Relaxed surfaces of Bi2Zr5O13 (P21/c)

Miller indices refer to the conventional cell with roughly a = 5.2 Å, b = 5.2 Å, c = 39.4 Å, beta = 98.7°. A slab's termination, or an adsorbate's site, needn't be the most stable one. Unless it was free, the lattice is the bulk crystal's, which may come from another functional.

A (11-1) slab (24 Bi, 156 O and 60 Zr atoms), relaxed in r2SCAN with the first 102 atoms held:
240
Lattice="7.3791 0 0 0.5554 38.9006 0 0 0 27.7115" pbc="T T F"
O 1.181 32.88 11.546
Zr 1.817 9.861 11.608
O 4.003 13.72 11.572
Zr 7.033 34.566 11.566
O 0.733 11.725 11.676
Zr 5.266 9.44 11.843
O 4.193 32.343 11.773
Zr 3.056 34.173 11.834
O 3.729 11.097 11.915
O 0.877 30.271 11.859
O 4.963 35.075 11.964
O 6.658 3.668 12.058
O 0.514 27.645 12.108
Zr 1.186 4.569 12.189
O 7.429 6.4 12.25
O 3.365 8.471 12.163
Zr 6.355 29.303 12.18
O 3.509 27.017 12.346
Zr 2.426 28.882 12.414
Zr 4.588 4.177 12.457
O 3.061 5.863 12.477
O 7.618 25.023 12.45
O 4.328 29.66 12.543
O 7.021 36.522 12.546
O 7.279 22.416 12.562
Zr 5.7 24.012 12.735
O 7.162 0.818 12.787
O 2.711 3.324 12.833
O 6.584 15.945 12.83
Bi 4.807 17.998 12.952
O 2.689 21.65 12.977
Zr 1.736 23.619 13.017
Bi 1.438 37.448 12.995
O 6.191 13.407 13.144
O 2.114 15.609 13.083
Bi 0.977 17.398 13.116
Bi 4.955 36.849 13.128
O 3.668 24.338 13.155
O 6.314 31.153 13.29
O 5.841 10.799 13.41
Zr 0.827 31.925 13.434
O 2.906 35.749 13.436
Zr 4.289 12.474 13.485
O 7.161 33.818 13.487
O 1.458 10.194 13.641
O 2.884 18.44 13.627
O 5.554 8.172 13.737
Zr 0.375 12.041 13.708
Zr 4.287 31.492 13.652
O 2.757 33.139 13.738
O 2.267 12.863 13.814
O 5.664 25.827 13.897
O 5.174 5.551 13.974
Zr 7.556 26.649 14.004
O 2.377 30.518 13.975
Zr 3.644 7.198 14.059
O 5.047 20.25 14.085
O 6.473 28.496 14.071
O 0.77 4.872 14.225
Zr 3.642 26.216 14.227
O 5.025 2.941 14.276
Zr 7.104 6.765 14.277
O 2.091 27.891 14.301
O 1.617 7.537 14.422
Bi 2.976 1.841 14.584
O 4.263 14.352 14.556
Bi 6.955 21.291 14.595
O 5.817 23.081 14.629
O 1.74 25.283 14.568
Bi 6.493 1.242 14.716
Zr 6.195 15.071 14.695
O 5.242 17.04 14.735
Bi 3.124 20.692 14.759
O 1.347 22.745 14.882
O 5.22 35.366 14.878
O 0.769 37.872 14.924
Zr 2.232 14.678 14.977
O 0.652 16.274 15.149
O 0.91 2.168 15.165
O 3.603 9.03 15.168
O 4.87 32.827 15.235
Zr 5.506 9.808 15.298
O 0.313 13.667 15.261
Zr 3.343 34.513 15.255
O 4.422 11.673 15.366
Zr 1.576 9.387 15.532
O 4.566 30.218 15.548
O 0.502 32.29 15.462
Zr 6.745 34.12 15.523
O 7.418 11.045 15.604
O 2.968 3.615 15.747
O 1.273 35.022 15.654
O 4.202 27.593 15.797
Zr 4.875 4.517 15.878
O 3.739 6.347 15.939
O 7.054 8.419 15.853
Zr 2.665 29.25 15.869
O 7.198 26.965 16.035
Zr 0.898 4.124 16.146
O 3.928 24.97 16.14
Zr 6.114 28.829 16.103
O 6.75 5.81 16.166
O 5.221 35.392 7.329
O 1.374 35.222 7.851
O 4.866 33.007 7.963
Zr 3.524 34.643 8.003
O 0.584 32.624 8.176
Zr 6.671 34.163 8.243
O 4.531 30.293 8.293
O 4.176 27.798 8.509
O 0.664 29.799 8.581
O 7.209 27.231 8.736
Zr 2.725 29.359 8.699
O 3.426 22.506 8.909
O 3.87 25.004 8.862
Zr 6.063 28.87 8.871
O 3.415 36.461 8.996
O 2.857 16.046 9.089
O 6.353 21.824 9.075
O 3.008 0.557 9.188
Bi 4.619 17.226 9.249
O 7.382 24.42 9.206
Bi 4.94 37.872 9.195
Bi 0.573 17.77 9.34
Zr 2.058 24.033 9.253
Bi 1.256 36.731 9.313
Zr 5.375 23.568 9.404
O 2.492 13.446 9.509
O 6.37 16.026 9.452
O 2.633 31.115 9.742
Zr 4.546 31.934 9.703
O 6.744 35.646 9.668
O 2.146 10.971 9.791
O 3.398 33.828 9.813
Zr 0.713 12.55 9.929
O 5.982 13.058 9.869
Zr 0.605 31.569 9.864
O 1.846 8.208 10.146
O 5.246 10.431 10.068
Zr 4.047 12.03 10.139
O 6.369 33.157 10.128
O 1.317 20.104 10.224
Zr 3.89 26.637 10.248
O 6.259 18.625 10.265
O 1.986 25.767 10.338
O 6.138 30.527 10.27
O 1.473 5.688 10.361
O 2.638 28.443 10.406
Zr 7.451 7.274 10.52
O 5.342 7.642 10.515
Zr 7.341 26.273 10.47
O 4.48 5.042 10.626
O 1.312 2.842 10.721
Zr 3.402 6.738 10.69
O 5.706 27.951 10.68
Bi 6.777 20.81 10.838
Bi 3.146 21.227 10.767
O 5.497 25.32 10.837
Bi 6.72 1.895 10.944
Zr 2.521 15.127 10.87
O 0.603 14.324 10.968
O 1.468 17.056 11.025
O 1.987 23.031 10.969
O 1.573 35.521 11.078
Bi 2.761 1.281 11.153
Zr 5.974 14.743 11.245
O 4.388 16.34 11.218
O 4.962 22.816 11.195
O 4.716 37.957 11.238
O 4.588 2.26 11.384
O 7.309 9.028 11.604
O 0.623 29.662 16.107
O 3.343 36.43 16.328
O 3.215 0.733 16.473
O 2.969 15.874 16.516
O 3.543 22.35 16.493
Zr 1.957 23.947 16.466
O 6.358 3.169 16.633
Bi 5.171 37.409 16.559
O 5.944 15.659 16.742
O 6.463 21.634 16.686
O 7.328 24.366 16.744
Zr 5.41 23.563 16.841
Bi 1.212 36.795 16.768
O 2.434 13.37 16.874
Bi 4.785 17.463 16.945
Bi 1.154 17.88 16.873
O 2.225 10.739 17.032
Zr 4.529 31.952 17.021
O 6.619 35.848 16.99
O 3.452 33.648 17.086
Zr 0.59 12.417 17.242
O 2.589 31.048 17.196
Zr 0.48 31.416 17.191
O 5.294 10.247 17.306
O 1.793 8.163 17.441
O 5.945 12.923 17.373
O 1.672 20.065 17.447
O 6.458 33.002 17.35
Zr 4.041 12.053 17.463
O 6.614 18.586 17.488
O 1.562 5.533 17.583
Zr 3.884 26.659 17.572
O 2.685 28.259 17.643
O 6.085 30.482 17.566
Zr 7.326 7.121 17.847
O 1.949 25.632 17.842
Zr 7.218 26.14 17.782
O 4.533 4.862 17.899
O 5.785 27.719 17.921
O 1.187 3.044 18.044
Zr 3.386 6.756 18.008
O 5.298 7.575 17.97
O 5.439 25.244 18.202
Zr 2.556 15.122 18.307
O 1.561 22.664 18.26
Bi 6.675 1.959 18.399
Bi 7.359 20.92 18.372
Bi 2.991 0.818 18.516
O 0.549 14.27 18.505
Zr 5.873 14.657 18.459
Bi 3.312 21.464 18.462
O 4.923 38.133 18.523
O 1.578 16.866 18.637
O 5.075 22.644 18.622
O 4.516 2.229 18.715
Zr 1.868 9.82 18.84
O 4.061 13.686 18.85
O 4.505 16.184 18.803
Zr 5.206 9.331 19.013
O 0.722 11.459 18.976
O 7.268 8.891 19.131
O 3.755 10.892 19.202
O 3.4 8.397 19.419
Zr 1.26 4.527 19.469
O 7.347 6.065 19.535
Zr 4.407 4.047 19.708
O 3.065 5.683 19.749
O 6.557 3.468 19.86
O 2.71 3.298 20.382

A (111) slab (24 Bi, 156 O and 60 Zr atoms), relaxed in r2SCAN with the first 106 atoms held:
240
Lattice="7.3791 0 0 0.5571 39.6976 0 0 0 27.2454" pbc="T T F"
O 6.399 1.347 11.448
O 3.739 4.478 11.446
O 2.884 16.79 11.422
Zr 5.506 7.998 11.459
O 7.618 23.477 11.49
O 6.75 3.908 11.569
Zr 1.576 7.541 11.611
O 4.263 12.6 11.575
Zr 5.7 22.431 11.581
O 0.514 26.117 11.64
O 7.054 6.53 11.746
Zr 6.195 13.281 11.845
Zr 1.736 21.992 11.785
O 3.509 25.456 11.758
O 4.422 9.817 11.873
O 0.877 28.743 11.884
O 7.418 9.156 11.99
Zr 2.232 12.842 12.049
Zr 6.355 27.732 12.019
O 0.313 11.796 12.141
O 3.668 22.673 12.055
O 1.181 31.365 12.061
O 5.047 18.483 12.208
Zr 2.426 27.275 12.171
O 4.193 30.795 12.184
O 1.532 33.926 12.183
O 5.242 15.209 12.25
O 4.328 28.015 12.443
Zr 7.033 33.018 12.394
O 0.652 14.378 12.515
Zr 3.056 32.582 12.584
O 4.46 36.379 12.693
O 1.334 0.703 12.794
Bi 6.955 19.412 12.904
O 4.963 33.444 12.88
Bi 3.36 38.65 12.911
Bi 7.222 39.263 12.893
O 1.484 3.323 12.982
Bi 3.124 18.792 12.953
O 4.459 2.61 13.103
O 5.664 23.998 13.061
O 1.864 5.943 13.237
O 5.817 21.164 13.269
Zr 7.556 24.785 13.318
Zr 7.333 4.925 13.372
O 2.15 8.584 13.404
Zr 3.414 4.46 13.506
O 5.147 7.947 13.518
O 1.347 20.787 13.455
Zr 3.642 24.319 13.457
O 6.314 29.344 13.454
O 5.156 39.476 13.525
O 2.501 11.197 13.627
O 1.74 23.339 13.619
O 6.473 26.588 13.727
Zr 0.827 30.075 13.739
O 7.021 34.757 13.721
O 5.306 5.192 13.792
Zr 0.598 10.216 13.788
O 2.893 13.749 13.79
O 2.091 25.951 13.841
Zr 4.064 9.75 13.927
Zr 4.287 29.61 13.873
O 5.803 13.371 13.976
O 2.377 28.593 14.009
O 7.161 31.926 14.142
O 5.955 10.538 14.185
Bi 4.665 15.124 14.342
Bi 1.116 15.743 14.292
O 2.757 31.212 14.263
Bi 1.438 35.584 14.334
O 6.656 1.092 14.365
Bi 4.955 34.971 14.353
O 2.906 33.832 14.451
O 7.717 37.854 14.552
Zr 1.185 1.953 14.661
O 3.588 20.157 14.73
O 7.292 6.52 14.803
Zr 4.587 1.518 14.851
O 6.573 16.052 15.037
O 6.377 19.327 14.995
O 2.709 0.61 15.063
O 7.427 3.741 15.061
Zr 1.815 7.26 15.074
O 3.928 22.739 15.105
O 3.059 3.171 15.184
Zr 5.264 6.803 15.226
O 0.573 11.863 15.19
Zr 2.009 21.693 15.196
O 4.202 25.38 15.255
O 3.363 5.792 15.362
Zr 5.425 21.255 15.4
O 7.198 24.718 15.373
O 0.732 9.08 15.488
Zr 2.504 12.543 15.46
O 4.566 28.006 15.499
O 3.727 8.418 15.605
Zr 2.665 26.995 15.634
Zr 5.92 12.105 15.664
O 7.356 21.935 15.67
O 4.87 30.627 15.676
O 4.001 11.059 15.756
O 1.356 17.746 15.823
Zr 6.114 26.538 15.786
O 0.502 30.058 15.799
O 5.22 33.188 15.798
O 6.416 21.035 7.641
O 3.452 21.717 7.56
O 3.875 24.171 7.963
O 4.175 26.966 8.133
Zr 5.376 22.68 8.245
Zr 2.063 23.138 8.178
O 7.384 23.532 8.198
O 7.201 26.363 8.242
O 4.534 29.451 8.377
O 5.176 34.642 8.435
O 4.843 32.177 8.544
O 1.3 19.267 8.6
Zr 2.722 28.463 8.607
O 0.662 28.91 8.566
Zr 6.066 27.966 8.686
O 0.582 31.771 8.699
Bi 7.242 39.44 8.763
Zr 3.439 33.751 8.897
O 1.246 34.389 8.903
Bi 3.156 20.086 9.111
Zr 6.649 33.271 9.057
Bi 6.781 19.735 9.177
Bi 3.03 0.234 9.283
O 5.088 1.017 9.318
O 5.129 4.065 9.416
O 0.675 3.393 9.503
O 1.982 24.652 9.541
Zr 3.891 25.515 9.627
O 5.538 6.591 9.711
O 2.04 21.869 9.705
Zr 7.338 25.113 9.765
O 0.904 0.502 9.851
Zr 3.741 5.624 9.912
O 5.797 9.4 9.873
O 5.002 21.548 9.856
O 2.632 29.991 9.948
O 7.076 37.775 9.946
Zr 7.074 5.112 9.977
O 1.641 5.943 9.983
O 1.444 8.739 9.999
O 5.492 24.076 9.969
O 6.207 11.884 10.108
O 2.639 27.24 10.116
Zr 4.544 30.805 10.071
O 3.311 35.38 10.11
O 6.53 14.539 10.245
Zr 0.607 30.425 10.173
Zr 4.41 10.957 10.307
O 5.709 26.697 10.286
Zr 0.362 10.388 10.403
O 2.298 11.298 10.411
O 2.273 14.078 10.397
O 6.141 29.311 10.368
O 3.377 32.632 10.516
O 2.984 1.834 10.629
Bi 0.958 15.583 10.593
Bi 1.221 35.636 10.636
O 6.369 31.933 10.694
Bi 5.12 36.406 10.661
Bi 4.809 16.595 10.808
O 6.662 34.503 10.772
O 3.886 38.512 10.832
Zr 4.905 2.639 10.952
Zr 0.867 2.261 11.148
O 7.23 20.862 11.066
O 3.611 7.192 11.264
O 2.716 20.05 11.361
O 1.524 14.485 15.885
O 0.63 27.343 15.982
Zr 3.374 32.275 16.098
O 4.39 13.674 16.18
Zr 6.715 31.897 16.293
Bi 6.81 17.941 16.437
O 0.911 35.722 16.413
O 4.958 0.033 16.473
O 5.251 2.602 16.552
O 1.257 32.701 16.616
Bi 7.057 37.827 16.584
Bi 3.577 38.597 16.609
O 0.863 1.903 16.729
Bi 3.283 18.952 16.652
O 1.968 20.458 16.849
O 1.943 23.237 16.835
Zr 3.879 24.148 16.843
O 5.479 5.225 16.877
Zr 7.21 23.579 16.938
O 5.911 7.838 16.96
O 5.089 19.997 17.001
Zr 3.634 4.111 17.073
O 1.602 7.295 17.129
O 5.413 22.652 17.138
O 1.487 38.853 17.135
Zr 7.075 3.731 17.174
O 2.797 25.797 17.246
O 1.609 4.544 17.298
O 6.128 10.46 17.276
O 2.6 28.593 17.263
Zr 0.499 28.911 17.334
Zr 4.546 29.424 17.268
O 5.101 36.458 17.299
O 6.618 12.987 17.389
O 5.823 25.136 17.373
O 3.337 34.033 17.394
Zr 4.282 9.422 17.481
O 2.201 12.666 17.54
O 6.082 27.944 17.534
Zr 0.35 9.021 17.618
O 2.259 9.883 17.705
O 3.566 31.143 17.742
O 6.491 30.471 17.829
O 6.532 33.519 17.928
Bi 1.21 34.302 17.963
Bi 1.085 14.449 18.134
Bi 4.839 14.801 18.068
Zr 4.971 1.265 18.189
O 2.995 0.147 18.342
Zr 0.802 0.785 18.348
O 3.659 2.764 18.547
Bi 4.935 34.793 18.482
Zr 1.518 6.073 18.639
Zr 5.554 6.57 18.56
O 2.94 15.268 18.645
O 6.777 2.359 18.701
O 3.578 5.626 18.68
O 7.001 39.591 18.81
O 7.086 5.085 18.868
O 4.419 8.173 19.004
O 4.236 11.004 19.048
Zr 6.244 11.856 19
O 7.445 7.57 19.113
Zr 2.178 11.397 19.068
O 0.366 10.364 19.282
O 5.204 13.5 19.605
O 0.789 12.819 19.685

A (111) slab (24 Bi, 156 O and 60 Zr atoms), relaxed in r2SCAN with the first 106 atoms held:
240
Lattice="7.3791 0 0 0.5571 39.6976 0 0 0 27.5024" pbc="T T F"
O 0.77 3.347 11.424
O 5.554 6.68 11.558
O 2.128 21.902 11.59
Zr 3.867 25.523 11.639
Zr 3.644 5.663 11.693
O 5.841 9.322 11.725
O 0.91 0.516 11.845
Zr 7.104 5.198 11.827
O 1.458 8.685 11.839
O 5.038 21.524 11.776
Zr 7.333 25.057 11.778
O 2.625 30.081 11.775
O 6.191 11.934 11.948
O 5.43 24.076 11.939
O 2.785 27.326 12.048
O 3.333 35.495 12.042
O 1.617 5.929 12.113
Zr 4.289 10.954 12.109
O 6.584 14.486 12.111
Zr 4.517 30.813 12.06
Zr 0.375 10.488 12.248
O 5.781 26.689 12.162
Zr 0.599 30.347 12.194
O 2.114 14.109 12.297
O 6.067 29.33 12.33
O 2.267 11.275 12.506
O 3.473 32.663 12.463
Bi 4.807 16.481 12.613
O 6.447 31.95 12.584
O 2.968 1.829 12.686
Bi 0.977 15.861 12.663
Bi 1.266 35.708 12.674
Bi 5.129 36.321 12.655
O 6.597 34.57 12.772
O 4.029 38.591 12.873
Zr 4.875 2.691 12.982
O 3.603 7.258 13.124
O 7.279 20.895 13.051
Zr 0.898 2.255 13.172
O 2.689 20.064 13.316
O 6.399 1.347 13.384
O 3.739 4.478 13.382
Zr 5.506 7.998 13.395
O 2.884 16.79 13.358
O 7.618 23.477 13.426
O 6.75 3.908 13.505
Zr 1.576 7.541 13.547
O 4.263 12.6 13.511
Zr 5.7 22.431 13.517
O 0.514 26.117 13.576
O 7.054 6.53 13.682
Zr 1.736 21.992 13.721
O 3.509 25.456 13.694
O 4.422 9.817 13.809
Zr 6.195 13.281 13.781
O 0.877 28.743 13.82
O 7.418 9.156 13.926
Zr 2.232 12.842 13.985
O 3.668 22.673 13.991
Zr 6.355 27.732 13.955
O 1.181 31.365 13.997
O 0.313 11.796 14.077
O 5.047 18.483 14.144
Zr 2.426 27.275 14.107
O 4.193 30.795 14.12
O 1.532 33.926 14.119
O 5.242 15.209 14.186
Zr 7.033 33.018 14.33
O 4.328 28.015 14.379
O 0.652 14.378 14.451
Zr 3.056 32.582 14.52
O 4.46 36.379 14.629
O 1.334 0.703 14.73
Bi 6.955 19.412 14.84
O 4.963 33.444 14.816
Bi 3.36 38.65 14.847
Bi 7.222 39.263 14.829
O 1.484 3.323 14.918
Bi 3.124 18.792 14.889
O 4.459 2.61 15.039
O 5.664 23.998 14.997
O 1.864 5.943 15.173
O 5.817 21.164 15.205
Zr 7.333 4.925 15.308
O 2.15 8.584 15.34
Zr 7.556 24.785 15.254
Zr 3.414 4.46 15.442
O 1.347 20.787 15.391
Zr 3.642 24.319 15.393
O 6.314 29.344 15.39
O 5.147 7.947 15.454
O 5.156 39.476 15.461
O 2.501 11.197 15.563
O 1.74 23.339 15.555
O 5.306 5.192 15.728
Zr 0.598 10.216 15.724
O 2.893 13.749 15.726
O 6.473 26.588 15.663
Zr 0.827 30.075 15.675
O 7.021 34.757 15.657
O 2.091 25.951 15.777
Zr 4.287 29.61 15.809
Zr 4.064 9.75 15.863
O 5.803 13.371 15.912
O 2.377 28.593 15.945
O 7.161 31.926 16.078
Bi 6.639 1.21 7.424
O 1.337 2.163 7.384
O 1.431 4.899 7.774
O 4.345 4.162 7.892
Bi 2.526 0.581 8.001
O 1.847 7.374 8.035
O 4.603 1.186 8.238
O 5.332 6.74 8.242
O 2.134 10.17 8.219
Zr 3.371 5.831 8.341
Zr 7.4 6.397 8.252
O 5.143 9.569 8.336
O 2.512 12.639 8.421
O 2.903 15.288 8.47
Zr 0.692 11.685 8.688
O 6.007 12.134 8.657
Zr 4.04 11.19 8.777
O 6.268 15.036 8.776
Bi 4.706 16.382 8.821
O 0.831 39.634 8.802
O 6.612 2.703 8.904
Bi 0.798 17.226 9.112
Zr 1.134 3.478 9.266
Zr 4.582 2.982 9.547
O 6.344 20.964 9.518
O 3.46 21.707 9.459
O 2.607 1.996 9.615
O 7.3 7.926 9.579
Zr 1.848 8.732 9.695
O 7.338 5.195 9.789
Zr 5.273 8.317 9.861
O 3.894 24.162 9.9
O 2.964 4.601 9.975
O 3.434 7.23 10.042
O 0.634 13.217 10.019
Zr 2.548 14.084 10.031
O 4.172 26.935 10.046
O 6.351 17.587 10.054
Zr 2.096 23.171 10.068
O 0.603 10.465 10.2
Zr 5.398 22.678 10.163
O 7.384 23.454 10.169
O 7.212 26.264 10.186
Zr 5.994 13.635 10.313
O 1.341 19.063 10.311
O 4.573 29.431 10.29
O 3.663 9.904 10.378
O 4.105 12.565 10.445
O 5.221 34.665 10.428
Zr 2.784 28.476 10.482
O 4.841 32.187 10.484
O 1.493 15.953 10.55
Zr 6.106 27.927 10.588
O 0.667 28.82 10.564
O 0.543 31.676 10.634
O 4.377 15.218 10.66
Zr 3.49 33.764 10.846
Bi 7.289 39.269 10.819
Zr 6.733 33.261 11.003
O 1.303 34.307 10.986
O 4.901 1.557 11.122
Bi 6.752 19.675 11.078
Bi 3.231 20.149 11.082
Bi 3.032 0.258 11.295
O 5.174 4.104 11.271
O 0.535 37.393 11.376
O 1.986 24.646 11.485
O 5.945 10.627 16.017
O 0.574 37.578 16.126
O 2.757 31.169 16.231
Bi 4.899 35.015 16.207
Bi 4.7 15.124 16.421
Bi 1.179 15.598 16.424
O 3.03 33.716 16.381
O 6.629 0.966 16.517
Zr 1.198 2.012 16.499
Zr 4.441 1.509 16.657
Bi 1.199 35.702 16.683
O 3.554 20.055 16.842
O 7.388 3.597 16.869
O 7.264 6.453 16.938
Zr 1.825 7.346 16.914
O 3.09 3.086 17.018
Zr 5.147 6.797 17.021
O 6.438 19.319 16.952
O 2.71 0.608 17.074
O 3.826 22.708 17.057
O 4.269 25.369 17.125
O 3.358 5.842 17.213
O 6.59 16.21 17.192
Zr 1.937 21.638 17.189
O 0.72 9.009 17.316
O 0.547 11.819 17.333
Zr 2.533 12.595 17.339
O 7.328 24.808 17.303
Zr 5.835 12.102 17.434
O 1.58 17.686 17.448
O 3.759 8.338 17.456
Zr 5.383 21.189 17.471
O 7.297 22.056 17.483
O 4.497 28.043 17.461
O 4.967 30.672 17.527
O 4.037 11.111 17.602
Zr 2.658 26.956 17.641
O 0.593 30.078 17.713
Zr 6.083 26.541 17.807
O 0.631 27.347 17.924
O 5.324 33.277 17.887
O 4.471 13.566 18.044
O 1.587 14.309 17.984
Zr 3.35 32.291 17.955
Zr 6.798 31.795 18.236
Bi 7.133 18.047 18.39
O 1.32 32.57 18.598
Bi 3.225 18.891 18.681
O 1.663 20.237 18.727
Zr 3.892 24.083 18.725
O 7.657 35.336 18.7
O 1.924 23.139 18.845
Zr 7.239 23.588 18.814
O 5.028 19.985 19.033
O 5.419 22.634 19.081
O 2.788 25.704 19.167
Zr 4.56 29.442 19.162
O 5.797 25.103 19.283
O 2.599 28.533 19.26
Zr 0.531 28.876 19.25
O 3.328 34.087 19.264
O 6.084 27.899 19.468
Bi 5.405 34.692 19.501
O 3.586 31.111 19.61
O 6.5 30.374 19.729
O 6.594 33.11 20.118
Bi 1.292 34.063 20.078

A (10-4) slab (24 Bi, 156 O and 60 Zr atoms), relaxed in r2SCAN:
240
Lattice="5.2172 0 0 0 41.6421 0 0 0 29.1552" pbc="T T F"
Bi 4.994 20.571 7.273
Bi 2.832 41.392 7.273
O 1.288 3.343 7.404
O 1.32 24.164 7.404
O 3.576 1.583 7.586
O 4.25 22.404 7.586
O 3.97 6.322 7.962
O 3.855 27.143 7.962
Zr 0.237 4.84 8.098
O 1.323 11.877 8.087
Zr 2.372 25.661 8.098
O 1.285 32.698 8.087
O 4.426 9.964 8.206
O 3.4 30.785 8.206
O 1.282 6.574 8.295
O 1.326 27.395 8.295
O 3.911 14.713 8.454
O 3.915 35.534 8.454
O 1.375 0.501 8.614
Zr 4.974 8.116 8.555
O 1.234 21.322 8.614
Zr 2.852 28.937 8.555
Zr 2.339 13.447 8.73
Bi 2.698 16.959 8.747
O 3.796 19.664 8.687
Zr 0.269 34.268 8.73
Bi 5.128 37.78 8.747
O 4.03 40.485 8.687
O 1.355 15.253 8.898
O 1.254 36.074 8.898
Zr 2.331 2.503 8.958
Zr 0.278 23.324 8.958
O 3.874 3.98 9.227
O 3.952 24.801 9.227
Zr 0.223 11.072 9.555
Zr 2.386 31.893 9.555
Zr 2.797 5.962 9.717
O 1.123 9.146 9.681
Zr 5.028 26.783 9.717
O 1.485 29.967 9.681
O 1.295 4.4 9.776
O 1.313 25.221 9.776
O 3.84 12.546 9.893
O 3.986 33.367 9.893
O 3.668 7.877 9.998
O 4.158 28.698 9.998
O 1.703 18.199 10.144
Bi 2.584 20.685 10.104
O 0.905 39.02 10.144
Bi 0.025 41.506 10.104
Zr 4.94 14.631 10.227
O 4.194 16.653 10.176
Zr 2.886 35.452 10.227
O 3.632 37.474 10.176
O 3.833 1.582 10.431
O 1.198 13.082 10.389
O 3.993 22.403 10.431
O 1.41 33.903 10.389
O 1.187 2.066 10.753
O 1.422 22.887 10.753
Zr 4.934 3.517 11.151
O 4.204 5.523 11.212
O 1.586 6.852 11.169
Zr 2.892 24.338 11.151
O 3.622 26.344 11.212
O 1.023 27.673 11.169
Zr 2.37 8.887 11.314
Zr 0.239 29.708 11.314
O 3.87 10.365 11.353
O 3.956 31.186 11.353
O 1.311 10.776 11.621
Bi 0.149 17.7 11.638
O 1.297 31.597 11.621
Bi 2.459 38.521 11.638
O 3.493 14.375 11.691
O 0.937 15.747 11.671
O 4.333 35.196 11.691
O 1.672 36.568 11.671
Zr 2.805 12.31 11.8
Zr 5.021 33.131 11.8
Bi 2.635 1.201 12.412
Bi 5.191 22.022 12.412
O 3.436 3.152 12.543
O 4.39 23.973 12.543
O 0.849 4.421 12.623
Zr 0.172 6.501 12.608
O 1.76 25.242 12.623
Zr 2.437 27.322 12.608
O 3.929 8.072 12.749
O 3.897 28.893 12.749
O 1.257 8.52 13.075
Zr 4.994 10.071 13.148
O 1.352 29.341 13.075
Zr 2.832 30.892 13.148
O 4.255 12.104 13.2
O 1.647 13.342 13.18
Zr 2.366 15.373 13.178
O 3.571 32.925 13.2
O 0.962 34.163 13.18
Zr 0.242 36.194 13.178
O 3.888 16.77 13.276
O 3.938 37.591 13.276
O 4.374 0.674 13.684
O 3.452 21.495 13.684
O 1.323 17.311 13.758
O 1.286 38.132 13.758
Bi 2.642 19.141 13.852
Bi 5.184 39.962 13.852
O 1.647 2.171 14.106
Zr 2.337 4.258 14.093
O 3.827 5.787 14.131
O 0.961 22.992 14.106
Zr 0.272 25.079 14.093
O 3.999 26.608 14.131
O 1.286 6.214 14.418
O 1.323 27.035 14.418
Zr 2.813 7.75 14.55
Zr 5.013 28.571 14.55
O 3.552 9.788 14.586
O 0.943 11.033 14.569
Zr 0.205 13.071 14.605
O 4.274 30.609 14.586
O 1.666 31.854 14.569
Zr 2.404 33.892 14.605
O 3.895 14.607 14.737
O 3.931 35.428 14.737
O 1.218 15.034 15.024
O 4.256 18.65 15.049
O 1.39 35.855 15.024
O 3.57 39.471 15.049
Zr 4.945 16.563 15.062
Zr 2.881 37.385 15.062
Bi 0.033 1.68 15.303
Bi 2.576 22.501 15.303
O 3.932 3.51 15.397
O 3.894 24.331 15.397
O 1.766 20.147 15.472
O 0.843 40.968 15.472
O 1.28 4.051 15.88
O 1.329 24.872 15.88
Zr 4.975 5.448 15.978
O 4.256 7.479 15.975
O 1.646 8.718 15.955
Zr 2.386 10.75 16.007
Zr 2.851 26.269 15.978
O 3.57 28.3 15.975
O 0.963 29.539 15.955
Zr 0.223 31.571 16.007
O 3.866 12.301 16.08
O 3.96 33.122 16.08
O 1.32 12.749 16.406
O 1.289 33.571 16.406
Zr 2.781 14.32 16.548
O 3.457 16.4 16.532
Zr 5.045 35.141 16.548
O 4.369 37.221 16.532
O 0.827 17.67 16.612
O 1.782 38.491 16.612
Bi 0.026 19.62 16.743
Bi 2.583 40.441 16.743
Zr 0.196 8.511 17.356
Zr 2.412 29.332 17.356
Bi 2.758 3.121 17.517
O 3.545 5.074 17.484
O 0.884 6.446 17.464
O 3.92 10.045 17.534
Bi 5.068 23.942 17.517
O 4.281 25.895 17.484
O 1.724 27.267 17.464
O 3.906 30.866 17.534
O 1.261 10.456 17.802
Zr 4.978 11.934 17.841
O 1.348 31.277 17.802
Zr 2.848 32.755 17.841
O 1.595 15.298 17.943
O 1.013 36.119 17.943
O 4.194 13.969 17.986
Zr 2.326 17.304 18.005
O 3.631 34.791 17.986
Zr 0.283 38.125 18.005
O 3.795 18.755 18.402
O 4.03 39.576 18.402
O 1.224 19.239 18.725
O 1.384 40.06 18.725
O 3.807 7.739 18.766
O 4.019 28.56 18.766
Zr 2.331 6.19 18.928
Zr 0.278 27.011 18.928
O 4.312 2.622 19.012
O 1.585 4.168 18.979
O 3.514 23.443 19.012
O 1.023 24.989 18.979
Bi 5.192 0.136 19.052
Bi 2.634 20.957 19.052
O 1.059 12.944 19.157
O 1.55 33.765 19.157
O 1.231 8.275 19.262
O 1.378 29.096 19.262
Zr 0.189 14.859 19.438
O 3.904 16.421 19.379
Zr 2.42 35.68 19.438
O 3.922 37.242 19.379
O 3.732 11.675 19.475
O 4.094 32.496 19.475
Zr 2.832 9.749 19.6
Zr 4.994 30.57 19.6
O 1.265 16.841 19.928
O 1.344 37.662 19.928
Zr 4.94 18.318 20.198
Zr 2.886 39.139 20.198
O 3.963 5.568 20.258
O 3.863 26.389 20.258
Bi 0.089 3.863 20.408
Zr 4.948 7.374 20.426
Bi 2.519 24.684 20.408
Zr 2.878 28.195 20.426
O 1.187 1.157 20.468
O 3.983 20.32 20.541
O 1.421 21.978 20.468
O 3.842 41.141 20.541
Zr 2.365 12.705 20.6
Zr 0.244 33.526 20.6
O 1.302 6.108 20.701
O 1.306 26.929 20.701
O 1.817 10.857 20.95
O 3.891 14.247 20.86
O 0.792 31.678 20.95
O 3.935 35.068 20.86
O 3.932 8.944 21.069
Zr 2.846 15.981 21.057
O 3.894 29.765 21.069
Zr 4.98 36.802 21.057
O 1.362 14.499 21.193
O 1.247 35.32 21.193
O 0.968 19.238 21.57
O 1.641 40.059 21.57
O 3.897 17.478 21.752
O 3.929 38.299 21.752
Bi 2.386 0.25 21.882
Bi 0.223 21.071 21.882
